Relaxed point defects in KLaSe2 (R-3m)

Each is one defect in a periodic cell, named by the atoms that it adds and removes. Nearby atoms may have rearranged, and its site needn't be the most stable one. Unless it was free, the lattice is the bulk crystal's, which may come from another functional.

Se in place of one La atom (K12La11Se25, charge -3), loosely relaxed in r2SCAN+rVV10:
48
Lattice="-8.8338 2.5501 -7.5335 -2.2084 -8.9253 -7.5335 -11.0422 1.275 7.5335" pbc="T T T"
La -11.03 -3.778 -11.316
Se -11.038 -6.338 -9.686
Se -6.641 -6.33 -9.737
Se -13.197 -2.505 -9.683
Se -8.835 -2.54 -9.708
K -17.63 -5.005 -7.559
K -11.009 -1.169 -7.551
K -13.19 -5.063 -7.485
K -8.896 -5.096 -7.474
K -4.497 -5.068 -7.537
K -6.699 -1.563 -7.39
Se -8.487 -7.671 -5.623
Se -11.029 -3.59 -5.477
Se -4.351 -7.623 -5.39
Se -19.871 -3.786 -5.427
Se -15.458 -3.763 -5.447
Se -13.266 0.08 -5.362
Se -8.829 0.05 -5.381
Se -6.606 -3.832 -5.335
La -6.701 -6.361 -3.753
La -15.341 -6.322 -3.83
La -13.209 -2.566 -3.788
La -17.657 -2.501 -3.793
La -4.389 -2.509 -3.76
La -11.053 1.315 -3.777
La -6.617 1.304 -3.788
La -15.56 1.488 -3.837
La -8.902 -2.616 -3.728
Se -15.501 -1.229 -2.226
Se -6.599 -1.209 -2.158
Se -2.153 -1.228 -2.17
Se -13.449 -4.933 -2.083
Se -11.039 -1.21 -2.119
Se -13.264 2.576 -2.139
Se -8.636 -4.975 -2.037
Se -17.561 2.051 -1.616
K -13.177 -7.541 -0.1
K -11.055 -3.842 -0.105
K -13.423 -0.041 -0.101
K -4.263 0.01 -0.079
K -6.54 -3.725 0.009
K -8.821 0.127 0.087
Se -11.366 1.218 1.846
Se -13.267 -2.531 2.126
Se -8.838 -2.54 2.075
Se -15.509 1.287 2.131
La -10.962 -1.136 3.708
Se -9.06 1.029 4.15

Se in place of one La atom (K12La11Se25, charge -5), loosely relaxed in r2SCAN+rVV10:
48
Lattice="-8.8338 2.5501 -7.5335 -2.2084 -8.9253 -7.5335 -11.0422 1.275 7.5335" pbc="T T T"
La -10.999 -3.736 -11.279
Se -6.695 -6.32 -9.682
Se -8.826 -2.542 -9.684
Se -11.067 -6.326 -9.628
Se -13.135 -2.471 -9.604
K -17.704 -5.077 -7.556
K -4.515 -5.117 -7.506
K -15.354 -1.183 -7.48
K -10.938 -1.148 -7.536
K -13.18 -5.107 -7.401
K -8.92 -5.117 -7.398
K -6.707 -1.594 -7.393
Se -8.052 -7.607 -5.69
Se -11.017 -3.553 -5.451
Se -19.886 -3.813 -5.386
Se -15.488 -3.761 -5.443
Se -4.24 -7.653 -5.346
Se -6.592 -3.817 -5.269
Se -8.853 0.033 -5.294
Se -13.243 0.062 -5.345
La -15.45 -6.308 -3.804
La -13.249 -2.58 -3.778
La -17.692 -2.467 -3.783
La -4.343 -2.507 -3.75
La -15.685 1.674 -3.82
La -6.605 -6.349 -3.675
La -8.896 -2.624 -3.677
La -11.09 1.314 -3.735
La -6.656 1.3 -3.714
Se -15.528 -1.281 -2.258
Se -2.115 -1.23 -2.176
Se -13.45 -4.976 -2.083
Se -11.081 -1.237 -2.086
Se -6.585 -1.227 -2.103
Se -13.247 2.594 -2.083
Se -8.628 -4.98 -1.994
Se -17.635 2.071 -1.578
K -13.618 -0.086 -0.163
K -13.132 -7.594 -0.071
K -11.082 -3.865 -0.072
K -4.128 -0.086 -0.108
K -8.852 0.092 0.072
Se -11.804 1.246 1.772
Se -8.849 -2.634 2.03
Se -13.281 -2.546 2.128
Se -15.632 1.274 2.201
Se -8.821 1.084 3.041
La -10.762 -0.873 3.68

Se in place of one La atom (K12La11Se25, charge -2, atomic moments summing to 0.6 μB), loosely relaxed in r2SCAN+rVV10:
48
Lattice="-8.8338 2.5501 -7.5335 -2.2084 -8.9253 -7.5335 -11.0422 1.275 7.5335" pbc="T T T"
La -11.036 -3.784 -11.308
Se -11.038 -6.34 -9.68
Se -6.659 -6.34 -9.693
Se -13.199 -2.504 -9.682
Se -8.828 -2.518 -9.705
K -8.905 -5.067 -7.467
K -4.483 -5.058 -7.526
K -17.618 -4.985 -7.534
K -13.183 -5.046 -7.484
K -11.012 -1.175 -7.545
K -6.665 -1.442 -7.441
Se -8.606 -7.678 -5.553
Se -11.035 -3.6 -5.47
Se -4.404 -7.612 -5.364
Se -19.879 -3.791 -5.403
Se -15.451 -3.778 -5.414
Se -6.609 -3.814 -5.359
Se -13.259 0.06 -5.366
Se -8.83 0.056 -5.383
La -15.391 -6.305 -3.761
La -13.188 -2.595 -3.766
La -17.659 -2.526 -3.775
La -4.396 -2.509 -3.767
La -11.052 1.305 -3.76
La -6.622 1.296 -3.789
La -15.512 1.365 -3.835
La -6.69 -6.332 -3.707
La -8.9 -2.616 -3.743
Se -15.496 -1.224 -2.197
Se -6.593 -1.219 -2.161
Se -2.144 -1.246 -2.178
Se -13.431 -4.98 -2.076
Se -11.037 -1.22 -2.109
Se -13.278 2.564 -2.134
Se -8.652 -4.983 -2.045
Se -17.638 2.309 -1.741
K -11.05 -3.874 -0.111
K -13.367 -0.031 -0.077
K -4.309 0.004 -0.055
K -13.259 -7.521 -0.022
K -6.537 -3.754 0.006
K -8.817 0.049 0.028
Se -11.269 1.24 1.932
Se -8.831 -2.592 2.078
Se -13.244 -2.528 2.124
Se -15.476 1.3 2.127
La -10.979 -1.215 3.683
Se -8.952 1.054 3.781

Se in place of one La atom (K12La11Se25, charge -4, atomic moments summing to 0.7 μB), relaxed in r2SCAN+rVV10:
48
Lattice="-8.8338 2.5501 -7.5335 -2.2084 -8.9253 -7.5335 -11.0422 1.275 7.5335" pbc="T T T"
La -11.02 -3.76 -11.302
Se -11.046 -6.331 -9.651
Se -6.655 -6.323 -9.724
Se -13.186 -2.498 -9.661
Se -8.833 -2.524 -9.718
K -17.702 -5.058 -7.59
K -13.204 -5.06 -7.469
K -8.888 -5.078 -7.46
K -4.503 -5.091 -7.524
K -10.975 -1.157 -7.549
K -6.699 -1.605 -7.384
Se -8.313 -7.663 -5.706
Se -15.476 -3.761 -5.457
Se -11.019 -3.578 -5.472
Se -4.319 -7.638 -5.368
Se -19.883 -3.803 -5.409
Se -13.245 0.07 -5.353
Se -6.605 -3.842 -5.295
Se -8.839 0.038 -5.333
La -15.379 -6.321 -3.839
La -13.22 -2.576 -3.787
La -17.676 -2.487 -3.801
La -4.374 -2.508 -3.752
La -15.62 1.546 -3.799
La -6.693 -6.381 -3.734
La -8.903 -2.614 -3.692
La -11.066 1.308 -3.747
La -6.634 1.296 -3.75
Se -15.514 -1.255 -2.249
Se -2.137 -1.227 -2.184
Se -13.45 -4.956 -2.087
Se -11.056 -1.221 -2.089
Se -6.597 -1.214 -2.125
Se -13.26 2.573 -2.112
Se -8.626 -4.972 -2.014
Se -17.656 2.03 -1.595
K -13.158 -7.57 -0.091
K -11.066 -3.854 -0.09
K -13.519 -0.08 -0.126
K -4.186 -0.043 -0.101
K -6.529 -3.721 0.03
K -8.83 0.197 0.214
Se -11.561 1.228 1.78
Se -8.84 -2.578 2.047
Se -13.267 -2.531 2.135
Se -15.559 1.279 2.162
La -10.849 -0.996 3.706
Se -8.834 1.11 3.689

K in place of one Se atom (K13La12Se23, charge +1), loosely relaxed in r2SCAN+rVV10:
48
Lattice="-8.8338 2.5501 -7.5335 -2.2084 -8.9253 -7.5335 -11.0422 1.275 7.5335" pbc="T T T"
La -11.049 -3.822 -11.362
Se -6.62 -6.425 -9.69
Se -13.256 -2.556 -9.711
Se -8.871 -2.522 -9.693
K -11.044 -6.373 -7.784
K -17.72 -5.089 -7.56
K -11.052 -1.271 -7.579
K -13.72 -4.848 -7.546
K -8.382 -4.84 -7.527
Se -8.874 -7.632 -5.497
Se -11.049 -3.862 -5.501
Se -4.419 -7.644 -5.428
Se -19.891 -3.827 -5.39
Se -6.527 -3.767 -5.368
Se -13.255 -0.004 -5.423
Se -8.833 -0.003 -5.427
Se -15.548 -3.794 -5.346
La -11.043 1.278 -3.852
La -15.44 -6.382 -3.793
La -11.028 -6.36 -3.764
La -6.619 -6.366 -3.824
La -13.271 -2.556 -3.805
La -8.826 -2.552 -3.826
La -4.362 -2.524 -3.758
La -15.47 1.26 -3.805
La -6.63 1.277 -3.832
La -17.697 -2.57 -3.713
Se -13.24 -5.095 -2.183
Se -8.813 -5.089 -2.182
Se -15.451 -1.27 -2.158
Se -11.052 -1.279 -2.221
Se -6.633 -1.274 -2.182
Se -2.164 -1.247 -2.154
Se -13.261 2.548 -2.219
Se -17.658 2.56 -2.185
K -13.247 -7.645 -0.018
K -11.056 -3.871 -0.03
K -15.388 -3.82 -0.03
K -6.631 -3.826 -0.028
K -8.854 -0.527 -0.009
K -13.249 0.003 -0.045
K -4.42 -0.01 -0.041
K -17.63 0.059 -0.031
Se -10.985 1.311 2.036
Se -13.233 -2.552 2.141
Se -15.453 1.29 2.145
Se -8.852 -2.641 2.189
La -11.042 -1.253 3.741

K in place of one Se atom (K13La12Se23, charge +3), loosely relaxed in r2SCAN+rVV10:
48
Lattice="-8.8338 2.5501 -7.5335 -2.2084 -8.9253 -7.5335 -11.0422 1.275 7.5335" pbc="T T T"
La -11.049 -3.575 -11.562
Se -6.719 -6.46 -9.698
Se -13.189 -2.619 -9.733
Se -8.947 -2.585 -9.705
K -11.091 -6.375 -7.659
K -17.674 -5.074 -7.561
K -11.049 -1.292 -7.577
K -13.764 -4.826 -7.484
K -8.385 -4.837 -7.441
Se -8.894 -7.628 -5.487
Se -11.056 -3.873 -5.478
Se -13.368 -0.06 -5.51
Se -4.366 -7.669 -5.401
Se -8.825 0.049 -5.4
Se -19.933 -3.863 -5.343
Se -15.559 -3.795 -5.297
Se -6.503 -3.76 -5.326
La -11.254 1.156 -4.072
La -6.412 1.137 -4.026
La -6.608 -6.379 -3.833
La -13.297 -2.577 -3.765
La -8.824 -2.541 -3.83
La -15.507 1.269 -3.754
La -15.4 -6.369 -3.749
La -11.029 -6.359 -3.696
La -17.708 -2.579 -3.685
La -4.37 -2.523 -3.704
Se -8.785 -5.082 -2.187
Se -11.012 -1.188 -2.243
Se -6.644 -1.196 -2.195
Se -13.164 2.528 -2.246
Se -13.236 -5.079 -2.135
Se -15.46 -1.263 -2.15
Se -2.171 -1.247 -2.135
Se -17.651 2.563 -2.137
K -13.204 0.018 -0.097
K -13.231 -7.638 -0.027
K -15.451 -3.823 -0.039
K -11.012 -3.833 -0.033
K -6.669 -3.849 -0.043
K -17.662 0.007 -0.038
K -4.429 0.003 -0.039
K -8.82 -0.567 0.064
Se -13.222 -2.419 2.054
Se -15.325 1.231 2.054
Se -10.992 1.305 2.058
Se -8.86 -2.648 2.244
La -11.023 -1.219 3.786

K in place of one Se atom (K13La12Se23, charge +2, atomic moments summing to 0.3 μB), loosely relaxed in r2SCAN+rVV10:
48
Lattice="-8.8338 2.5501 -7.5335 -2.2084 -8.9253 -7.5335 -11.0422 1.275 7.5335" pbc="T T T"
La -11.048 -3.73 -11.421
Se -6.649 -6.437 -9.689
Se -13.233 -2.577 -9.716
Se -8.9 -2.54 -9.692
K -11.043 -6.358 -7.677
K -17.716 -5.082 -7.563
K -11.048 -1.269 -7.576
K -13.753 -4.845 -7.536
K -8.355 -4.828 -7.513
Se -8.885 -7.627 -5.51
Se -11.051 -3.874 -5.508
Se -4.398 -7.654 -5.411
Se -19.913 -3.843 -5.368
Se -13.28 -0.018 -5.448
Se -8.827 0.018 -5.408
Se -15.552 -3.793 -5.329
Se -6.517 -3.763 -5.347
La -11.123 1.23 -3.922
La -6.547 1.23 -3.884
La -15.425 -6.376 -3.777
La -6.62 -6.374 -3.833
La -13.276 -2.565 -3.793
La -8.83 -2.551 -3.831
La -15.485 1.261 -3.798
La -11.022 -6.36 -3.735
La -17.707 -2.573 -3.71
La -4.364 -2.523 -3.736
Se -13.238 -5.091 -2.173
Se -8.8 -5.085 -2.184
Se -15.458 -1.273 -2.165
Se -11.044 -1.251 -2.227
Se -6.638 -1.247 -2.184
Se -2.163 -1.247 -2.156
Se -13.235 2.536 -2.229
Se -17.656 2.556 -2.176
K -13.245 0.004 -0.057
K -13.245 -7.647 -0.022
K -11.045 -3.87 -0.032
K -15.398 -3.818 -0.035
K -6.639 -3.83 -0.03
K -8.856 -0.543 0.005
K -17.634 0.048 -0.035
K -4.414 -0.008 -0.04
Se -10.985 1.314 2.032
Se -13.232 -2.521 2.111
Se -15.425 1.278 2.116
Se -8.855 -2.645 2.202
La -11.033 -1.243 3.751

K in place of one La atom (K13La11Se24, charge -2), relaxed in r2SCAN+rVV10:
48
Lattice="-8.8338 2.5501 -7.5335 -2.2084 -8.9253 -7.5335 -11.0422 1.275 7.5335" pbc="T T T"
La -11.042 -3.822 -11.303
Se -11.042 -6.376 -9.668
Se -6.652 -6.368 -9.694
Se -8.836 -2.579 -9.693
Se -13.218 -2.549 -9.683
K -17.691 -5.094 -7.582
K -11.018 -1.22 -7.551
K -13.221 -5.109 -7.491
K -8.869 -5.125 -7.482
K -4.478 -5.092 -7.525
K -6.644 -1.333 -7.525
K -15.384 -1.237 -7.512
Se -8.662 -7.74 -5.473
Se -11.033 -3.637 -5.474
Se -4.388 -7.658 -5.379
Se -19.873 -3.825 -5.404
Se -15.468 -3.823 -5.421
Se -6.622 -3.826 -5.39
Se -13.236 0.003 -5.363
Se -8.827 0.024 -5.38
La -15.403 -6.369 -3.783
K -11.04 -6.378 -3.771
La -6.679 -6.384 -3.755
La -13.221 -2.601 -3.769
La -8.866 -2.599 -3.755
La -4.412 -2.553 -3.77
La -17.66 -2.548 -3.778
La -15.484 1.321 -3.771
La -11.045 1.272 -3.763
La -6.625 1.271 -3.768
Se -15.467 -1.283 -2.178
Se -13.419 -5.014 -2.066
Se -8.657 -5.002 -2.051
Se -11.037 -1.263 -2.121
Se -6.604 -1.253 -2.149
Se -2.206 -1.275 -2.149
Se -17.675 2.359 -2.067
Se -13.236 2.544 -2.12
K -13.211 -7.627 -0.054
K -11.047 -3.856 -0.051
K -13.321 -0.042 -0.028
K -8.825 0.027 0.044
K -4.352 -0.01 -0.015
Se -11.216 1.175 2.045
Se -13.267 -2.577 2.141
Se -8.835 -2.563 2.113
Se -15.489 1.27 2.144
La -11.008 -1.232 3.749

La in place of one Se atom (K12La13Se23, charge +1, atomic moments summing to 0.9 μB), loosely relaxed in r2SCAN+rVV10:
48
Lattice="-8.8338 2.5501 -7.5335 -2.2084 -8.9253 -7.5335 -11.0422 1.275 7.5335" pbc="T T T"
La -10.803 -3.643 -11.539
La -12.475 -5.537 -10.066
Se -13.188 -2.639 -9.725
Se -8.772 -2.502 -9.67
Se -6.675 -6.395 -9.648
K -11.001 -1.37 -7.583
K -17.598 -5.128 -7.535
K -8.811 -5.051 -7.536
K -13.419 -4.994 -7.087
Se -19.717 -3.832 -5.459
Se -13.293 -0.151 -5.505
Se -8.731 -0.129 -5.488
Se -8.838 -7.676 -5.417
Se -4.387 -7.664 -5.359
Se -11.023 -3.854 -5.367
Se -6.563 -3.826 -5.419
Se -15.502 -3.826 -5.279
La -11.066 0.985 -4.021
La -6.72 -6.317 -3.849
La -8.79 -2.58 -3.78
La -4.37 -2.545 -3.764
La -15.414 1.235 -3.789
La -6.658 1.301 -3.816
La -15.481 -6.401 -3.675
La -11.025 -6.396 -3.736
La -13.239 -2.606 -3.695
La -17.64 -2.534 -3.71
Se -10.998 -1.342 -2.158
Se -6.606 -1.262 -2.172
Se -13.117 2.525 -2.204
Se -13.227 -5.147 -2.097
Se -8.798 -5.127 -2.142
Se -15.398 -1.264 -2.117
Se -2.182 -1.309 -2.107
Se -17.583 2.537 -2.137
K -6.657 -3.859 -0.022
K -15.432 -3.83 -0.004
K -10.964 -3.827 -0.02
K -8.841 -0.055 -0.007
K -17.574 -0.012 -0.017
K -13.181 0.049 -0.03
K -4.422 -0.033 -0.015
K -19.81 3.783 0.029
Se -13.172 -2.423 2.047
Se -8.797 -2.55 2.161
Se -15.454 1.287 2.171
Se -11.029 1.295 2.174
La -10.976 -1.241 3.791

La in place of one Se atom (K12La13Se23, charge +3, atomic moments summing to 1 μB), loosely relaxed in r2SCAN+rVV10:
48
Lattice="-8.8338 2.5501 -7.5335 -2.2084 -8.9253 -7.5335 -11.0422 1.275 7.5335" pbc="T T T"
La -10.769 -3.394 -11.671
La -12.144 -6.062 -10.287
Se -13.054 -2.912 -9.773
Se -8.805 -2.453 -9.673
Se -6.541 -6.371 -9.547
K -11.061 -1.382 -7.615
K -17.628 -5.11 -7.531
K -8.763 -4.996 -7.5
K -13.414 -4.905 -7.197
Se -13.63 -0.304 -5.658
Se -8.806 -7.686 -5.437
Se -4.266 -7.71 -5.364
Se -11.009 -3.751 -5.363
Se -6.58 -3.747 -5.372
Se -19.83 -3.923 -5.276
Se -15.568 -3.889 -5.269
Se -8.82 0.326 -4.959
La -11.565 0.833 -4.237
La -6.633 -6.334 -3.903
La -10.987 -6.349 -3.798
La -15.555 1.245 -3.81
La -15.372 -6.418 -3.657
La -13.324 -2.685 -3.688
La -4.364 -2.576 -3.711
La -8.812 -2.529 -3.715
La -6.274 1.198 -3.731
La -17.638 -2.537 -3.643
Se -12.97 2.578 -2.257
Se -8.785 -5.129 -2.214
Se -11.1 -1.276 -2.197
Se -13.186 -5.164 -2.077
Se -6.568 -1.302 -2.096
Se -2.181 -1.326 -2.07
Se -15.419 -1.205 -2.108
Se -17.59 2.592 -2.133
K -6.802 -4.013 -0.089
K -10.975 -3.818 -0.064
K -13.181 0.147 -0.084
K -15.401 -3.752 0.011
K -4.397 -0.032 0
K -17.635 0.064 0.03
K -19.79 3.779 0.038
K -8.838 -0.168 0.056
Se -13.201 -2.231 1.987
Se -10.987 1.34 2.115
Se -8.875 -2.6 2.177
Se -15.353 1.217 2.169
La -10.972 -1.158 3.795

La in place of one Se atom (K12La13Se23, charge +5), relaxed in r2SCAN+rVV10:
48
Lattice="-8.8338 2.5501 -7.5335 -2.2084 -8.9253 -7.5335 -11.0422 1.275 7.5335" pbc="T T T"
La -11.152 -3.885 -11.727
Se -6.625 -6.444 -9.736
Se -11.208 -6.371 -9.618
Se -13.33 -2.694 -9.617
Se -9.124 -2.717 -9.584
La -11.264 -3.953 -8.14
K -14.284 -5.7 -7.658
K -6.694 -1.314 -7.566
K -17.949 -5.076 -7.506
K -8.392 -5.438 -7.433
K -11.113 -0.721 -7.436
Se -4.627 -7.769 -5.383
Se -19.953 -3.896 -5.416
Se -15.549 -3.822 -5.436
Se -6.651 -3.775 -5.384
Se -8.802 -0.045 -5.387
Se -8.842 -7.752 -5.285
Se -11.044 -3.827 -5.336
Se -13.343 0.045 -5.288
La -6.728 -6.207 -3.93
La -15.781 1.088 -3.936
La -10.947 1.104 -3.934
La -15.462 -6.376 -3.803
La -17.749 -2.652 -3.783
La -4.446 -2.483 -3.781
La -6.582 1.22 -3.784
La -11.115 -6.47 -3.742
La -13.369 -2.565 -3.745
La -8.848 -2.555 -3.651
Se -8.837 -5.191 -2.162
Se -13.272 -5.111 -2.185
Se -15.579 -1.289 -2.18
Se -11.126 -1.229 -2.164
Se -2.269 -1.238 -2.202
Se -17.739 2.452 -2.179
Se -6.653 -1.288 -2.139
K -15.487 -3.862 -0.082
K -11.103 -3.855 -0.085
K -6.715 -3.836 0.011
K -13.375 -0.253 0.026
K -8.892 -0.069 0.013
K -4.516 -0.053 -0.026
Se -9.044 -2.67 2.112
Se -13.353 -2.576 2.117
Se -11.085 1.197 2.1
Se -15.483 1.263 2.082
La -11.173 -1.292 3.751
K -11.089 1.27 7.451

La in place of one Se atom (K12La13Se23, charge -1), loosely relaxed in r2SCAN+rVV10:
48
Lattice="-8.8338 2.5501 -7.5335 -2.2084 -8.9253 -7.5335 -11.0422 1.275 7.5335" pbc="T T T"
La -11.049 -4.064 -11.331
La -11.033 -6.38 -9.618
Se -6.668 -6.365 -9.632
Se -13.259 -2.588 -9.633
Se -8.848 -2.588 -9.633
K -11.064 -1.299 -7.551
K -17.664 -5.11 -7.537
K -15.455 -1.27 -7.514
K -13.449 -4.995 -7.416
K -8.63 -4.981 -7.411
Se -4.499 -7.597 -5.537
Se -19.801 -3.778 -5.526
Se -8.833 -0.094 -5.541
Se -8.855 -7.646 -5.424
Se -11.049 -3.843 -5.425
Se -13.18 0.042 -5.362
Se -15.473 -3.8 -5.331
Se -6.58 -3.796 -5.343
La -11.043 -6.374 -3.775
La -6.577 -6.393 -3.757
La -8.825 -2.492 -3.758
La -10.822 1.403 -3.808
La -6.826 1.382 -3.811
La -15.522 -6.363 -3.732
La -17.725 -2.582 -3.738
La -13.213 -2.495 -3.748
La -4.415 -2.547 -3.714
La -15.392 1.282 -3.746
Se -13.25 -5.085 -2.166
Se -8.832 -5.096 -2.172
Se -17.656 2.546 -2.165
Se -15.442 -1.265 -2.142
Se -6.663 -1.26 -2.097
Se -2.199 -1.265 -2.124
Se -11.011 -1.241 -2.112
Se -13.206 2.564 -2.109
K -13.242 -7.641 -0.005
K -15.431 -3.795 0.001
K -11.052 -3.813 -0.003
K -17.629 0.013 0.001
K -13.258 -0.007 0.029
K -4.448 -0.003 -0.015
K -8.845 -0.226 0.119
Se -11.059 1.27 2.134
Se -13.262 -2.622 2.207
Se -8.82 -2.57 2.205
Se -15.52 1.3 2.2
La -11.067 -1.328 3.802

La in place of one Se atom (K12La13Se23, charge +2, atomic moments summing to 1.4 μB), loosely relaxed in r2SCAN+rVV10:
48
Lattice="-8.8338 2.5501 -7.5335 -2.2084 -8.9253 -7.5335 -11.0422 1.275 7.5335" pbc="T T T"
La -10.806 -3.502 -11.616
La -12.361 -5.598 -10.011
Se -13.187 -2.707 -9.726
Se -8.805 -2.487 -9.681
Se -6.663 -6.398 -9.628
K -11.015 -1.378 -7.589
K -17.604 -5.114 -7.531
K -8.792 -5.038 -7.527
K -13.461 -4.954 -7.079
Se -13.394 -0.189 -5.531
Se -8.826 -7.684 -5.429
Se -19.772 -3.841 -5.41
Se -11.033 -3.839 -5.372
Se -6.552 -3.824 -5.413
Se -8.75 -0.069 -5.441
Se -4.261 -7.738 -5.298
Se -15.537 -3.834 -5.256
La -11.193 0.902 -4.12
La -6.701 -6.336 -3.885
La -8.791 -2.584 -3.782
La -15.455 1.239 -3.787
La -6.562 1.247 -3.814
La -15.463 -6.407 -3.658
La -11.013 -6.386 -3.75
La -13.273 -2.639 -3.674
La -17.646 -2.53 -3.679
La -4.375 -2.534 -3.749
Se -8.775 -5.14 -2.171
Se -11.014 -1.321 -2.183
Se -6.605 -1.281 -2.159
Se -13.052 2.554 -2.218
Se -13.216 -5.157 -2.085
Se -2.185 -1.318 -2.093
Se -15.403 -1.249 -2.105
Se -17.574 2.552 -2.132
K -13.172 0.092 -0.051
K -6.706 -3.889 -0.032
K -15.424 -3.827 -0.007
K -10.948 -3.821 -0.04
K -8.84 -0.087 0.006
K -17.591 -0.003 -0.01
K -4.419 -0.038 -0.017
K -19.788 3.775 0.008
Se -13.183 -2.338 2.02
Se -8.819 -2.557 2.179
Se -15.426 1.271 2.171
Se -11.022 1.318 2.162
La -10.964 -1.193 3.798

La in place of one Se atom (K12La13Se23, charge +4, atomic moments summing to 0.3 μB), relaxed in r2SCAN+rVV10:
48
Lattice="-8.8338 2.5501 -7.5335 -2.2084 -8.9253 -7.5335 -11.0422 1.275 7.5335" pbc="T T T"
La -11.144 -3.882 -11.742
Se -6.632 -6.436 -9.749
Se -11.173 -6.369 -9.637
Se -13.31 -2.662 -9.64
Se -9.137 -2.726 -9.578
La -11.308 -3.977 -8.143
K -14.372 -5.751 -7.749
K -17.907 -5.098 -7.546
K -6.72 -1.326 -7.525
K -8.384 -5.414 -7.431
K -11.087 -0.725 -7.433
Se -4.592 -7.75 -5.439
Se -19.929 -3.885 -5.438
Se -15.535 -3.829 -5.443
Se -8.889 -7.739 -5.333
Se -11.041 -3.823 -5.341
Se -6.647 -3.843 -5.331
Se -13.358 -0.003 -5.336
Se -8.863 -0.003 -5.332
La -6.739 -6.355 -3.853
La -11.085 1.167 -3.853
La -15.465 -6.378 -3.806
La -17.726 -2.629 -3.797
La -4.452 -2.505 -3.799
La -15.659 1.162 -3.82
La -6.607 1.223 -3.798
La -11.12 -6.463 -3.74
La -13.366 -2.572 -3.742
La -8.837 -2.545 -3.678
Se -8.863 -5.173 -2.166
Se -13.277 -5.114 -2.174
Se -15.58 -1.314 -2.158
Se -11.125 -1.261 -2.163
Se -2.264 -1.249 -2.217
Se -17.763 2.468 -2.157
Se -6.644 -1.285 -2.147
K -15.499 -3.863 -0.069
K -11.067 -3.839 -0.071
K -6.72 -3.834 0.009
K -13.375 -0.203 -0.012
K -8.89 -0.077 0.011
K -4.516 -0.055 -0.034
Se -13.329 -2.564 2.094
Se -11.084 1.211 2.092
Se -15.488 1.262 2.087
Se -8.963 -2.625 2.164
La -11.138 -1.288 3.736
K -11.098 1.261 7.465

La in place of one Se atom (K12La13Se23, charge -2, atomic moments summing to 0.4 μB), relaxed in r2SCAN+rVV10:
48
Lattice="-8.8338 2.5501 -7.5335 -2.2084 -8.9253 -7.5335 -11.0422 1.275 7.5335" pbc="T T T"
La -11.056 -4.035 -11.39
La -10.991 -6.379 -9.669
Se -6.665 -6.363 -9.631
Se -13.268 -2.573 -9.635
Se -8.846 -2.588 -9.635
K -11.074 -1.329 -7.554
K -17.65 -5.112 -7.541
K -15.457 -1.269 -7.513
K -13.425 -5.012 -7.398
K -8.665 -4.996 -7.379
Se -4.519 -7.594 -5.571
Se -19.783 -3.767 -5.564
Se -8.837 -0.112 -5.569
Se -8.827 -7.661 -5.362
Se -11.052 -3.806 -5.363
Se -6.585 -3.797 -5.354
Se -13.2 0.029 -5.374
Se -15.478 -3.803 -5.326
La -6.784 1.359 -3.881
La -11.046 -6.372 -3.785
La -10.824 1.406 -3.829
La -15.525 -6.368 -3.716
La -6.566 -6.394 -3.748
La -17.731 -2.585 -3.733
La -4.419 -2.556 -3.721
La -13.216 -2.494 -3.733
La -8.825 -2.485 -3.747
La -15.391 1.28 -3.733
Se -8.83 -5.096 -2.163
Se -13.25 -5.088 -2.147
Se -15.447 -1.266 -2.124
Se -11.019 -1.252 -2.112
Se -6.653 -1.274 -2.105
Se -2.221 -1.277 -2.1
Se -17.657 2.55 -2.147
Se -13.221 2.568 -2.111
K -13.25 -7.646 -0.002
K -15.441 -3.787 -0.001
K -11.045 -3.797 -0.009
K -17.628 0.001 -0.004
K -13.224 0.017 0.017
K -4.484 0.003 -0.017
K -8.852 -0.189 0.137
Se -13.256 -2.579 2.173
Se -8.826 -2.571 2.21
Se -15.475 1.276 2.164
Se -11.085 1.256 2.215
La -11.072 -1.327 3.818

La in place of one K atom (K11La13Se24, charge +2), loosely relaxed in r2SCAN+rVV10:
48
Lattice="-8.8338 2.5501 -7.5335 -2.2084 -8.9253 -7.5335 -11.0422 1.275 7.5335" pbc="T T T"
La -11.045 -3.809 -11.32
Se -11.043 -6.376 -9.736
Se -6.662 -6.355 -9.715
Se -13.258 -2.584 -9.721
Se -8.833 -2.596 -9.714
K -17.569 -5.095 -7.536
K -13.239 -5.125 -7.536
K -8.859 -5.116 -7.543
K -4.454 -5.042 -7.536
K -11.099 -1.361 -7.531
Se -4.306 -7.722 -5.59
Se -19.99 -3.887 -5.591
Se -8.84 0.129 -5.588
Se -11.078 -3.84 -5.35
Se -6.606 -3.813 -5.387
Se -13.287 -0.024 -5.351
Se -8.861 -7.675 -5.347
Se -15.428 -3.838 -5.347
La -11.03 -6.368 -3.751
La -6.639 -6.363 -3.801
La -8.834 -2.571 -3.803
La -17.655 -2.543 -3.792
La -11.054 1.27 -3.784
La -6.614 1.27 -3.788
La -15.473 -6.371 -3.748
La -4.428 -2.562 -3.745
La -13.253 -2.536 -3.732
La -15.448 1.261 -3.734
Se -8.797 -5.081 -2.183
Se -15.479 -1.289 -2.15
Se -11.009 -1.26 -2.189
Se -6.657 -1.266 -2.192
Se -13.225 2.571 -2.189
Se -13.245 -5.236 -1.947
Se -2.097 -1.214 -1.946
Se -17.78 2.621 -1.949
K -6.627 -3.826 -0.002
K -10.991 -3.739 -0.006
K -17.632 -0.06 -0.003
K -13.227 0.014 0.007
K -8.847 0.02 -0.001
K -4.517 -0.005 0
La -0.002 -0.002 -0.001
Se -13.251 -2.51 2.175
Se -8.828 -2.519 2.185
Se -15.424 1.252 2.179
Se -11.042 1.274 2.2
La -11.043 -1.295 3.785
